Relaxed structures: Pmc21 AlInN2(110) [wurtzite (10-10)] on R-3m RbLuS2(0001)

3 cells of AlInN2(110) on 8 of RbLuS2(0001), with [1-10] along [1-100]; the film is strained by +3.1% and −1.9% in the plane and −0.5% along its normal. The learned potential PET-MAD placed the film on the substrate, for up to three pairs of terminations. DFT then relaxed up to 6 Å on each side of the interface, with the rest of the substrate held and the rest of the film rigid, and the same atoms of each slab alone.

The interface (42 Al, 42 In, 24 Lu, 84 N, 24 Rb and 48 S atoms), relaxed in r2SCAN+rVV10:
264
Lattice="-5.9229 -3.4196 0 7.8972 -13.6783 0 0 0 56" pbc="T T F"
Rb 3.927 -13.691 6.583
Rb 1.953 -10.271 6.583
Rb -0.021 -6.851 6.583
Rb -1.996 -3.432 6.583
S 1.965 -14.821 8.662
S 5.921 -14.817 8.653
S -0.009 -11.401 8.662
S 3.946 -11.398 8.653
S -1.984 -7.981 8.662
S 1.972 -7.978 8.653
S -3.958 -4.562 8.662
S -0.002 -4.559 8.653
Lu 3.924 -15.969 10.116
Lu 1.95 -12.549 10.116
Lu 5.93 -12.534 10.095
Lu -0.024 -9.129 10.116
Lu 3.956 -9.114 10.095
Lu -1.998 -5.71 10.116
Lu 1.981 -5.695 10.095
Lu 0.007 -2.275 10.095
S 3.952 -13.674 11.563
S 7.885 -13.683 11.563
S 1.977 -10.255 11.563
S 5.911 -10.263 11.563
S 0.003 -6.835 11.563
S 3.937 -6.843 11.563
S -1.971 -3.415 11.563
S 1.962 -3.424 11.563
Rb 1.974 -14.818 13.882
Rb 0 -11.399 13.882
Rb 3.949 -11.399 13.882
Rb -1.974 -7.979 13.882
Rb 1.974 -7.979 13.882
Rb -3.949 -4.559 13.882
Rb 0 -4.559 13.882
Rb -1.974 -1.14 13.882
S 1.974 -12.538 16.24
S 5.923 -12.538 16.24
S 0 -9.119 16.24
S 3.949 -9.119 16.24
S -1.974 -5.699 16.24
S 1.974 -5.699 16.24
S -3.949 -2.28 16.24
S 0 -2.28 16.24
Lu 3.949 -13.678 17.682
Lu 1.974 -10.259 17.682
Lu 5.923 -10.259 17.682
Lu 0 -6.839 17.682
Lu 3.949 -6.839 17.682
Lu -1.974 -3.42 17.682
Lu 1.974 -3.42 17.682
Lu 0 0 17.682
S 1.974 -14.818 19.124
S 0 -11.399 19.124
S 3.949 -11.399 19.124
S -1.974 -7.979 19.124
S 1.974 -7.979 19.124
S -3.949 -4.559 19.124
S 0 -4.559 19.124
S -1.974 -1.14 19.124
Rb 1.974 -12.538 21.482
Rb 5.923 -12.538 21.482
Rb 0 -9.119 21.482
Rb 3.949 -9.119 21.482
Rb -1.974 -5.699 21.482
Rb 1.974 -5.699 21.482
Rb -3.949 -2.28 21.482
Rb 0 -2.28 21.482
S 3.943 -13.691 23.843
S 1.967 -10.261 23.831
S 5.91 -10.274 23.823
S -3.946 -6.83 23.841
S -0.012 -6.837 23.84
S 3.939 -6.831 23.822
S -0.006 -0.015 23.84
S -1.986 -3.426 23.851
Lu 1.944 -14.861 25.276
Lu -0.047 -11.402 25.262
Lu 3.956 -11.394 25.266
Lu -1.995 -7.971 25.31
Lu 1.977 -7.963 25.278
Lu -3.959 -4.58 25.324
Lu 0.011 -4.551 25.304
Lu -1.966 -1.149 25.3
S 1.939 -12.558 26.618
S 3.921 -15.949 26.704
S -0.003 -9.144 26.682
S 3.94 -9.119 26.726
S -1.97 -5.693 26.748
S 1.987 -5.694 26.699
S 0.001 -2.282 26.722
S 5.904 -12.547 26.757
Rb 3.744 -13.63 28.787
Rb 1.946 -10.43 28.752
Rb 0.096 -6.921 28.843
Rb -2.037 -3.308 28.906
In 6.124 -13.428 31.52
N 1.603 -12.009 31.529
N -3.65 -2.898 31.549
N 4.409 -10.702 31.614
In 3.482 -8.849 31.551
N -1.028 -7.457 31.57
N 1.772 -6.151 31.623
In 0.84 -4.296 31.552
N -0.845 -1.603 31.632
Al 3.231 -15.179 31.934
Al 0.589 -10.613 31.945
Al -2.044 -6.051 31.915
In 0.402 -13.567 32.304
N 4.118 -13.612 32.286
N 1.482 -9.053 32.306
In -2.24 -9.003 32.321
N -1.158 -4.493 32.302
In -4.859 -4.446 32.319
Al 3.249 -11.93 32.39
Al 0.616 -7.374 32.421
Al -2.016 -2.81 32.425
N 1.5 -15.429 32.521
N -1.138 -10.862 32.536
N -3.766 -6.309 32.526
N 2.976 -11.591 34.316
N 0.343 -7.029 34.333
N -2.294 -2.463 34.331
Al 1.716 -15.924 34.395
In 4.631 -14.19 34.362
N 0.153 -12.9 34.4
Al -0.915 -11.367 34.401
In 2.004 -9.644 34.373
N -2.483 -8.34 34.412
Al -3.547 -6.805 34.398
In -0.634 -5.085 34.37
N -5.114 -3.779 34.407
N 2.67 -14.491 35.157
N 0.038 -9.933 35.159
N -2.598 -5.37 35.159
N 6.007 -12.86 35.337
Al 1.823 -12.811 35.252
In 4.855 -11.002 35.258
Al -0.811 -8.253 35.257
N 3.376 -8.303 35.339
In 2.223 -6.444 35.264
Al -3.444 -3.69 35.257
N 0.74 -3.742 35.336
In -0.41 -1.883 35.261
N 1.543 -12.438 37.123
N -1.089 -7.878 37.123
N -3.721 -3.319 37.123
In 3.163 -15.072 37.157
Al 6.188 -13.33 37.198
In 0.531 -10.512 37.157
Al 3.556 -8.77 37.198
In -2.102 -5.953 37.157
Al 0.923 -4.211 37.198
N 4.601 -10.327 37.287
N 1.969 -5.767 37.287
N -0.664 -1.208 37.287
N 1.224 -15.337 38.007
N -1.408 -10.778 38.007
N -4.041 -6.219 38.007
Al 0.387 -13.66 38.095
In 3.387 -11.875 38.133
Al -2.245 -9.101 38.095
In 0.755 -7.316 38.133
Al -4.878 -4.542 38.095
In -1.878 -2.757 38.133
N 4.541 -13.717 38.169
N 1.909 -9.158 38.169
N -0.724 -4.598 38.169
In 1.708 -15.912 39.997
Al 4.733 -14.17 40.038
N 0.088 -13.277 39.963
In -0.924 -11.352 39.997
Al 2.101 -9.61 40.038
N -2.544 -8.718 39.963
In -3.557 -6.793 39.997
Al -0.532 -5.051 40.038
N -5.176 -4.159 39.963
N 3.146 -11.167 40.127
N 0.514 -6.607 40.127
N -2.119 -2.048 40.127
N 5.692 -12.758 40.848
N 3.06 -8.198 40.848
N 0.427 -3.639 40.848
Al 4.855 -11.081 40.936
Al 2.222 -6.521 40.936
Al -0.41 -1.962 40.936
N 3.086 -14.557 41.009
In 1.932 -12.715 40.973
N 0.454 -9.998 41.009
In -0.7 -8.156 40.973
N -2.179 -5.438 41.009
In -3.333 -3.597 40.973
In 6.176 -13.332 42.837
N 4.557 -10.698 42.803
In 3.544 -8.773 42.837
N 1.924 -6.138 42.803
In 0.912 -4.213 42.837
N -0.708 -1.579 42.803
Al 3.278 -15.01 42.878
Al 0.646 -10.45 42.878
Al -1.986 -5.891 42.878
N 1.691 -12.007 42.968
N -0.941 -7.447 42.968
N -3.573 -2.888 42.968
N 4.237 -13.598 43.688
N 1.605 -9.038 43.688
N -1.028 -4.479 43.688
N 1.632 -15.397 43.85
In 0.477 -13.555 43.813
Al 3.4 -11.921 43.776
N -1.001 -10.838 43.85
In -2.155 -8.996 43.813
Al 0.768 -7.361 43.776
N -3.633 -6.278 43.85
In -4.787 -4.437 43.813
Al -1.865 -2.802 43.776
N 3.082 -11.515 45.642
N 0.449 -6.956 45.642
N -2.183 -2.396 45.642
Al 1.827 -15.835 45.711
In 4.691 -14.146 45.711
Al -0.805 -11.275 45.711
In 2.059 -9.587 45.711
Al -3.438 -6.716 45.711
In -0.574 -5.027 45.711
N 0.232 -12.845 45.807
N -2.4 -8.286 45.807
N -5.032 -3.727 45.807
N 2.754 -14.433 46.547
N 0.121 -9.873 46.547
N -2.511 -5.314 46.547
Al 1.945 -12.752 46.572
In 4.939 -10.987 46.59
Al -0.687 -8.192 46.572
In 2.306 -6.428 46.59
Al -3.32 -3.633 46.572
In -0.326 -1.868 46.59
N 6.124 -12.809 46.652
N 3.491 -8.25 46.652
N 0.859 -3.69 46.652
N 1.617 -12.307 48.456
N -1.015 -7.747 48.456
N -3.648 -3.188 48.456
In 3.184 -14.984 48.623
Al 6.284 -13.216 48.581
In 0.552 -10.425 48.623
Al 3.651 -8.657 48.581
In -2.081 -5.865 48.623
Al 1.019 -4.098 48.581
N 4.68 -10.237 48.663
N 2.048 -5.677 48.663
N -0.585 -1.118 48.663
Al 0.536 -13.669 49.09
Al -2.097 -9.109 49.09
Al -4.729 -4.55 49.09
N 4.625 -13.62 49.322
In 3.535 -11.879 49.336
N 1.993 -9.06 49.322
In 0.902 -7.32 49.336
N -0.64 -4.501 49.322
In -1.73 -2.76 49.336
N 1.262 -15.247 49.392
N -1.37 -10.687 49.392
N -4.002 -6.128 49.392

The strained slab of Pmc21 AlInN2(110) [wurtzite (10-10)] alone (42 Al, 42 In and 84 N atoms), relaxed in r2SCAN+rVV10:
168
Lattice="-5.9229 -3.4196 0 7.8972 -13.6783 0 0 0 32" pbc="T T F"
In 6.082 -13.441 7.138
N 1.586 -12.008 7.075
In 3.45 -8.882 7.138
N -1.047 -7.449 7.074
In 0.818 -4.322 7.138
N -3.679 -2.889 7.075
N 4.414 -10.695 7.171
N 1.782 -6.136 7.171
N -0.85 -1.577 7.171
Al 3.211 -15.157 7.392
Al 0.578 -10.597 7.392
Al -2.054 -6.038 7.392
N 4.089 -13.606 7.827
N 1.457 -9.047 7.827
N -1.176 -4.487 7.827
In 0.4 -13.547 7.851
Al 3.23 -11.927 7.899
In -2.233 -8.988 7.851
Al 0.598 -7.367 7.899
In -4.865 -4.428 7.851
Al -2.035 -2.808 7.899
N 1.487 -15.417 8.026
N -1.145 -10.857 8.026
N -3.778 -6.298 8.026
N 2.956 -11.583 9.837
N 0.324 -7.024 9.837
N -2.309 -2.464 9.837
Al 1.704 -15.917 9.907
In 4.605 -14.205 9.888
N 0.132 -12.891 9.936
Al -0.929 -11.357 9.907
In 1.973 -9.645 9.888
N -2.5 -8.332 9.936
Al -3.561 -6.798 9.907
In -0.659 -5.086 9.888
N -5.133 -3.773 9.936
N 2.646 -14.485 10.675
N 0.013 -9.925 10.675
N -2.619 -5.366 10.675
N 5.989 -12.857 10.845
Al 1.806 -12.802 10.769
In 4.832 -10.999 10.771
N 3.356 -8.297 10.845
Al -0.826 -8.242 10.769
In 2.2 -6.44 10.771
Al -3.459 -3.683 10.769
N 0.724 -3.738 10.845
In -0.432 -1.881 10.771
N 1.527 -12.431 12.636
N -1.105 -7.871 12.636
N -3.738 -3.312 12.636
In 3.147 -15.065 12.67
Al 6.172 -13.323 12.71
In 0.514 -10.505 12.67
Al 3.539 -8.764 12.71
In -2.118 -5.946 12.67
Al 0.907 -4.204 12.71
N 4.585 -10.32 12.8
N 1.952 -5.76 12.8
N -0.68 -1.201 12.8
N 1.208 -15.331 13.52
N -1.425 -10.771 13.52
N -4.057 -6.212 13.52
Al 0.37 -13.653 13.608
In 3.371 -11.868 13.646
Al -2.262 -9.094 13.608
In 0.738 -7.309 13.646
Al -4.894 -4.535 13.608
In -1.894 -2.75 13.646
N 4.525 -13.71 13.682
N 1.892 -9.151 13.682
N -0.74 -4.591 13.682
In 1.692 -15.905 15.51
N 0.072 -13.271 15.476
In -0.941 -11.345 15.51
N -2.56 -8.711 15.476
In -3.573 -6.786 15.51
N -5.193 -4.152 15.476
Al 4.717 -14.163 15.551
N 3.13 -11.16 15.64
Al 2.084 -9.604 15.551
N 0.497 -6.6 15.64
Al -0.548 -5.044 15.551
N -2.135 -2.041 15.64
N 5.676 -12.751 16.36
Al 4.838 -11.074 16.448
N 3.043 -8.191 16.36
Al 2.206 -6.514 16.448
N 0.411 -3.632 16.36
Al -0.426 -1.955 16.448
N 3.07 -14.55 16.522
In 1.916 -12.709 16.486
N 0.437 -9.991 16.522
In -0.717 -8.149 16.486
N -2.195 -5.431 16.522
In -3.349 -3.59 16.486
N 4.54 -10.691 18.316
N 1.908 -6.131 18.316
N -0.725 -1.572 18.316
Al 3.262 -15.003 18.391
In 6.16 -13.325 18.35
Al 0.629 -10.444 18.391
In 3.527 -8.766 18.35
Al -2.003 -5.884 18.391
In 0.895 -4.206 18.35
N 1.675 -12 18.48
N -0.957 -7.44 18.48
N -3.59 -2.881 18.48
N 4.221 -13.591 19.201
N 1.588 -9.031 19.201
N -1.044 -4.472 19.201
In 0.461 -13.548 19.326
Al 3.384 -11.914 19.289
In -2.171 -8.989 19.326
Al 0.751 -7.354 19.289
In -4.804 -4.43 19.326
Al -1.881 -2.795 19.289
N 1.615 -15.39 19.362
N -1.017 -10.831 19.362
N -3.65 -6.271 19.362
Al 1.811 -15.828 21.224
In 4.675 -14.139 21.224
N 3.065 -11.508 21.154
Al -0.822 -11.269 21.224
In 2.042 -9.58 21.224
N 0.433 -6.949 21.154
Al -3.454 -6.709 21.224
In -0.59 -5.02 21.224
N -2.2 -2.389 21.154
N 0.216 -12.839 21.32
N -2.416 -8.279 21.32
N -5.049 -3.72 21.32
N 2.737 -14.426 22.06
Al 1.929 -12.745 22.085
In 4.922 -10.98 22.103
N 0.105 -9.867 22.06
Al -0.703 -8.185 22.085
In 2.29 -6.421 22.103
N -2.527 -5.307 22.06
Al -3.336 -3.626 22.085
In -0.343 -1.861 22.103
N 6.107 -12.802 22.164
N 3.475 -8.243 22.164
N 0.842 -3.683 22.164
N 1.601 -12.3 23.969
N -1.032 -7.74 23.969
N -3.664 -3.181 23.969
In 3.168 -14.977 24.136
Al 6.267 -13.209 24.093
In 0.535 -10.418 24.136
Al 3.635 -8.65 24.093
In -2.097 -5.859 24.136
Al 1.003 -4.091 24.093
N 4.664 -10.23 24.175
N 2.031 -5.67 24.175
N -0.601 -1.111 24.175
Al 0.519 -13.662 24.602
Al -2.113 -9.102 24.602
Al -4.745 -4.543 24.602
N 4.609 -13.613 24.835
In 3.518 -11.872 24.848
N 1.976 -9.053 24.835
In 0.886 -7.313 24.848
N -0.656 -4.494 24.835
In -1.746 -2.753 24.848
N 1.246 -15.24 24.904
N -1.387 -10.68 24.904
N -4.019 -6.121 24.904
